Relaxed structures: Fm-3m Cu(110) on I41/a ZrGeO4(001)

8 cells of Cu(110) on 3 of ZrGeO4(001), with [001] along [110]; the film is strained by +2.3% and −3.5% in the plane and +1.5% along its normal. The learned potential PET-MAD placed the film on the substrate, for up to three pairs of terminations. DFT then relaxed up to 6 Å on each side of the interface, with the rest of the substrate held and the rest of the film rigid, and the same atoms of each slab alone.

The interface (Cu80Ge21O84Zr21), relaxed in r2SCAN+rVV10:
206
Lattice="4.8685 4.8685 0 -9.7371 4.8685 0 0 0 44.8" pbc="T T F"
O 1.043 1.233 6.991
O -5.915 3.633 6.991
O -1.047 3.633 6.991
O -3.825 6.102 6.991
O 1.043 6.102 6.991
O -5.915 8.502 6.991
Ge -4.869 4.867 7.725
Ge -0.001 4.867 7.725
Ge 4.868 4.867 7.725
Zr -2.436 2.433 7.953
Zr 2.433 2.433 7.953
Zr -2.436 7.302 7.953
O -1.246 0.885 8.663
O -3.622 3.982 8.663
O 1.246 3.982 8.663
O -6.115 5.753 8.663
O -1.246 5.753 8.663
O -3.622 8.851 8.663
O 1.318 1.591 9.693
O -6.188 3.276 9.693
O -1.319 3.276 9.693
O -3.551 6.46 9.693
O 1.318 6.46 9.693
O -6.188 8.145 9.693
Ge -4.869 2.434 10.517
Ge 0 2.434 10.517
Zr -7.303 4.867 10.508
Zr -2.434 4.867 10.508
Zr 2.434 4.867 10.508
Ge -4.869 7.303 10.517
O -0.842 1.128 11.368
O -4.025 3.741 11.368
O 0.843 3.741 11.368
O -5.711 5.996 11.368
O -0.842 5.996 11.368
O -4.025 8.61 11.368
O -6.463 3.732 12.29
O -1.594 3.732 12.29
O 3.275 3.732 12.29
O -8.143 6.005 12.29
O -3.275 6.005 12.29
O 1.594 6.005 12.29
Zr 0 0 13.158
Ge -2.434 2.434 13.158
Ge 2.434 2.434 13.158
Zr -4.869 4.869 13.158
Zr 0 4.868 13.158
Ge -2.434 7.303 13.158
O -1.137 1.594 14.026
O -3.732 3.275 14.026
O 1.137 3.274 14.026
O -6.006 6.463 14.026
O -1.137 6.463 14.026
O -3.732 8.143 14.026
O -6.006 4.028 14.929
O -1.137 4.028 14.929
O 3.732 4.028 14.929
O -8.6 5.709 14.929
O -3.732 5.709 14.929
O 1.137 5.709 14.929
Zr -4.869 2.434 15.796
Zr 0 2.434 15.796
Ge -7.303 4.869 15.796
Ge -2.434 4.869 15.796
Ge 2.434 4.868 15.796
Zr -4.869 7.303 15.796
O -1.594 1.297 16.664
O -3.275 3.571 16.664
O 1.594 3.571 16.664
O -6.463 6.166 16.664
O -1.594 6.166 16.664
O -3.275 8.44 16.664
O 0.84 1.297 17.567
O -5.709 3.571 17.567
O -0.84 3.571 17.567
O -4.028 6.166 17.567
O 0.84 6.166 17.567
O -5.709 8.44 17.567
Ge 0 0 18.435
Zr -2.434 2.434 18.435
Zr 2.434 2.434 18.435
Ge -4.869 4.869 18.435
Ge 0 4.868 18.435
Zr -2.434 7.303 18.435
O -1.297 0.84 19.303
O -3.571 4.028 19.303
O 1.297 4.028 19.303
O -6.166 5.709 19.303
O -1.297 5.709 19.303
O -3.571 8.897 19.303
O 1.277 1.607 20.21
O -6.169 3.272 20.209
O -3.564 6.426 20.171
O -6.181 8.177 20.18
O -1.307 3.28 20.258
O 1.3 6.465 20.274
Zr -7.31 4.875 21.032
Ge -4.864 7.305 20.963
Ge -0.011 2.432 21.11
Ge -4.87 2.461 21.106
Zr -2.431 4.85 21.124
Zr 2.422 4.887 21.111
O -5.761 6.075 21.847
O -3.971 8.538 21.836
O -0.871 1.132 21.942
O -4.064 3.806 21.908
O 0.811 3.75 21.98
O -0.863 6.05 21.981
O 3.261 3.707 22.848
O -8.172 6.046 22.819
O -6.473 3.775 22.86
O -3.329 6.08 22.854
O -1.649 3.771 23.077
O 1.529 6.116 23.145
Zr -4.976 5.037 23.577
Zr -4.813 9.65 23.563
Ge 2.345 2.477 23.724
Zr -0.022 4.906 23.736
Ge -2.416 7.322 23.714
Ge -2.562 2.587 24.281
O -6.167 6.403 24.609
O -3.624 8.24 24.617
O 1.219 3.419 24.688
O -4.065 3.711 24.656
O -1.263 6.385 24.653
O -0.488 0.967 24.985
Cu -2.312 2.357 26.637
Cu 1.789 3.068 26.647
Cu -4.195 4.179 26.573
Cu -6.054 6.079 26.588
Cu -1.675 6.568 26.616
Cu -3.574 8.422 26.611
Cu -0.537 0.548 26.773
Cu 0.055 4.811 26.778
Cu -6.32 3.906 27.808
Cu -3.888 6.307 27.809
Cu -2.089 4.486 27.867
Cu 2.185 5.138 27.916
Cu -8.133 5.739 27.866
Cu 0.406 6.953 27.875
Cu -5.75 8.156 27.866
Cu -0.26 2.693 27.95
Cu 1.881 2.993 29.136
Cu -4.213 4.212 29.099
Cu -6.017 6.031 29.093
Cu -1.768 6.652 29.09
Cu -3.599 8.463 29.078
Cu -0.546 0.547 29.177
Cu -2.378 2.386 29.16
Cu 0.046 4.83 29.209
Cu -0.249 2.69 30.448
Cu -6.344 3.91 30.392
Cu -2.094 4.528 30.419
Cu 2.183 5.124 30.441
Cu -8.152 5.729 30.412
Cu -3.9 6.348 30.391
Cu 0.349 6.967 30.42
Cu -5.725 8.155 30.416
Cu -0.554 0.558 31.68
Cu -2.388 2.394 31.675
Cu 1.882 2.994 31.672
Cu -4.218 4.224 31.657
Cu 0.044 4.831 31.688
Cu -6.032 6.037 31.655
Cu -1.781 6.655 31.657
Cu -3.599 8.473 31.652
Cu -0.256 2.696 32.949
Cu -6.341 3.913 32.949
Cu -2.081 4.521 32.949
Cu 2.179 5.13 32.949
Cu -8.167 5.739 32.949
Cu -3.907 6.347 32.949
Cu 0.353 6.956 32.949
Cu -5.733 8.173 32.949
Cu -0.56 0.566 34.203
Cu -2.386 2.391 34.203
Cu 1.874 3 34.203
Cu -4.212 4.217 34.203
Cu 0.048 4.826 34.203
Cu -6.037 6.043 34.203
Cu -1.778 6.651 34.203
Cu -3.603 8.477 34.203
Cu -0.255 2.695 35.462
Cu -6.341 3.913 35.462
Cu -2.081 4.521 35.462
Cu 2.179 5.13 35.462
Cu -8.167 5.738 35.462
Cu -3.907 6.347 35.462
Cu 0.353 6.955 35.462
Cu -5.732 8.172 35.462
Cu -0.561 0.563 36.761
Cu -2.387 2.389 36.761
Cu 1.873 2.997 36.761
Cu -4.212 4.215 36.761
Cu 0.048 4.823 36.761
Cu -6.038 6.04 36.761
Cu -1.778 6.649 36.761
Cu -3.604 8.474 36.761
Cu -0.258 2.693 37.929
Cu -6.344 3.91 37.929
Cu -2.084 4.519 37.929
Cu 2.176 5.127 37.929
Cu -8.17 5.736 37.929
Cu -3.91 6.345 37.929
Cu 0.35 6.953 37.929
Cu -5.735 8.17 37.929

The strained slab of Fm-3m Cu(110) alone (Cu80), relaxed in r2SCAN+rVV10:
80
Lattice="4.8685 4.8685 0 -9.7371 4.8685 0 0 0 25.6" pbc="T T F"
Cu -0.602 0.62 7.15
Cu -2.429 2.445 7.15
Cu 1.828 3.051 7.15
Cu -4.256 4.268 7.15
Cu -6.081 6.094 7.149
Cu -1.819 6.703 7.15
Cu -3.647 8.53 7.149
Cu 0.004 4.877 7.15
Cu -0.3 2.748 8.315
Cu -6.386 3.965 8.313
Cu -2.126 4.574 8.314
Cu 2.136 5.182 8.312
Cu -8.21 5.791 8.314
Cu -3.95 6.399 8.311
Cu 0.31 7.007 8.313
Cu -5.777 8.225 8.311
Cu -0.603 0.617 9.631
Cu -2.429 2.443 9.631
Cu 1.832 3.052 9.631
Cu -4.255 4.27 9.631
Cu 0.006 4.878 9.631
Cu -6.079 6.096 9.63
Cu -1.82 6.704 9.631
Cu -3.647 8.529 9.63
Cu -0.299 2.748 10.89
Cu -6.385 3.966 10.89
Cu -2.125 4.574 10.889
Cu 2.136 5.183 10.89
Cu -8.21 5.791 10.889
Cu -3.95 6.399 10.889
Cu 0.31 7.008 10.89
Cu -5.776 8.225 10.89
Cu -0.603 0.618 12.16
Cu -2.429 2.444 12.161
Cu 1.831 3.052 12.16
Cu -4.254 4.27 12.16
Cu 0.006 4.878 12.16
Cu -6.08 6.096 12.16
Cu -1.82 6.704 12.16
Cu -3.646 8.53 12.16
Cu -0.299 2.748 13.433
Cu -6.384 3.966 13.433
Cu -2.124 4.574 13.433
Cu 2.136 5.183 13.433
Cu -8.21 5.791 13.433
Cu -3.95 6.4 13.433
Cu 0.31 7.008 13.433
Cu -5.776 8.226 13.433
Cu -0.603 0.619 14.687
Cu -2.429 2.444 14.687
Cu 1.831 3.053 14.687
Cu -4.255 4.27 14.687
Cu 0.005 4.878 14.687
Cu -6.081 6.096 14.687
Cu -1.821 6.704 14.687
Cu -3.646 8.53 14.687
Cu -0.298 2.748 15.945
Cu -6.384 3.965 15.945
Cu -2.124 4.574 15.945
Cu 2.136 5.182 15.945
Cu -8.21 5.791 15.945
Cu -3.95 6.4 15.945
Cu 0.31 7.008 15.945
Cu -5.775 8.225 15.945
Cu -0.604 0.616 17.245
Cu -2.43 2.442 17.245
Cu 1.83 3.05 17.245
Cu -4.256 4.267 17.245
Cu 0.004 4.876 17.245
Cu -6.081 6.093 17.245
Cu -1.821 6.702 17.245
Cu -3.647 8.527 17.245
Cu -0.301 2.746 18.413
Cu -6.387 3.963 18.413
Cu -2.127 4.572 18.413
Cu 2.133 5.18 18.413
Cu -8.213 5.789 18.413
Cu -3.953 6.397 18.413
Cu 0.307 7.006 18.413
Cu -5.779 8.223 18.413
